Relaxed crystal structures

Cu3MnTe4 (P-43m), relaxed in r2SCAN:
{"group": "P-43m", "cell": {"a": 5.838}, "sites": [["Cu", "3c", 0, 0.5, 0.5], ["Mn", "1b", 0.5, 0.5, 0.5], ["Te", "4e", 0.2379, 0.2379, 0.2379]]}

Cu2MnIn (Fm-3m), relaxed in r2SCAN:
{"group": "Fm-3m", "cell": {"a": 6.171}, "sites": [["Cu", "8c", 0.25, 0.25, 0.25], ["Mn", "4a", 0, 0, 0], ["In", "4b", 0.5, 0.5, 0.5]]}

Mn3CuC (Pm-3m), relaxed in r2SCAN:
{"group": "Pm-3m", "cell": {"a": 3.949}, "sites": [["Cu", "1a", 0, 0, 0], ["C", "1b", 0.5, 0.5, 0.5], ["Mn", "3c", 0, 0.5, 0.5]]}

MnPd2Cu (Fm-3m), relaxed in r2SCAN:
{"group": "Fm-3m", "cell": {"a": 6.08}, "sites": [["Pd", "8c", 0.25, 0.25, 0.25], ["Mn", "4a", 0, 0, 0], ["Cu", "4b", 0.5, 0.5, 0.5]]}

MnCu2Zn (Fm-3m), relaxed in r2SCAN:
{"group": "Fm-3m", "cell": {"a": 5.889}, "sites": [["Cu", "8c", 0.25, 0.25, 0.25], ["Mn", "4a", 0, 0, 0], ["Zn", "4b", 0.5, 0.5, 0.5]]}

Mn2CuZn (Fm-3m), relaxed in r2SCAN:
{"group": "Fm-3m", "cell": {"a": 6.014}, "sites": [["Mn", "8c", 0.25, 0.25, 0.25], ["Cu", "4a", 0, 0, 0], ["Zn", "4b", 0.5, 0.5, 0.5]]}

MnCuZn (P-3m1), relaxed in r2SCAN:
{"group": "P-3m1", "cell": {"a": 4.218, "c": 5.192}, "sites": [["Mn", "2d", "1/3", "2/3", 0.1771], ["Cu", "2d", "1/3", "2/3", 0.6718], ["Zn", "1a", 0, 0, 0], ["Zn", "1b", 0, 0, 0.5]]}

MnCu2Be (Fm-3m), relaxed in r2SCAN:
{"group": "Fm-3m", "cell": {"a": 5.682}, "sites": [["Cu", "8c", 0.25, 0.25, 0.25], ["Mn", "4a", 0, 0, 0], ["Be", "4b", 0.5, 0.5, 0.5]]}

Mn2Cu5Zn (P4/mmm), relaxed in r2SCAN:
{"group": "P4/mmm", "cell": {"a": 4.122, "c": 5.891}, "sites": [["Zn", "1a", 0, 0, 0], ["Mn", "1c", 0.5, 0.5, 0], ["Mn", "1b", 0, 0, 0.5], ["Cu", "1d", 0.5, 0.5, 0.5], ["Cu", "4i", 0, 0.5, 0.2531]]}

MnCu2Zn (P4/mmm), relaxed in r2SCAN:
{"group": "P4/mmm", "cell": {"a": 3.816, "c": 3.529}, "sites": [["Mn", "1a", 0, 0, 0], ["Zn", "1c", 0.5, 0.5, 0], ["Cu", "2e", 0, 0.5, 0.5]]}

MnCu2Zn (F-43m), relaxed in r2SCAN:
{"group": "F-43m", "cell": {"a": 5.881}, "sites": [["Mn", "4a", 0, 0, 0], ["Cu", "4b", 0.5, 0.5, 0.5], ["Zn", "4c", 0.25, 0.25, 0.25], ["Cu", "4d", 0.75, 0.75, 0.75]]}

MnCu2Zn (P4/mmm), relaxed in r2SCAN:
{"group": "P4/mmm", "cell": {"a": 3.03, "c": 5.613}, "sites": [["Mn", "1a", 0, 0, 0], ["Zn", "1b", 0, 0, 0.5], ["Cu", "2h", 0.5, 0.5, 0.2541]]}
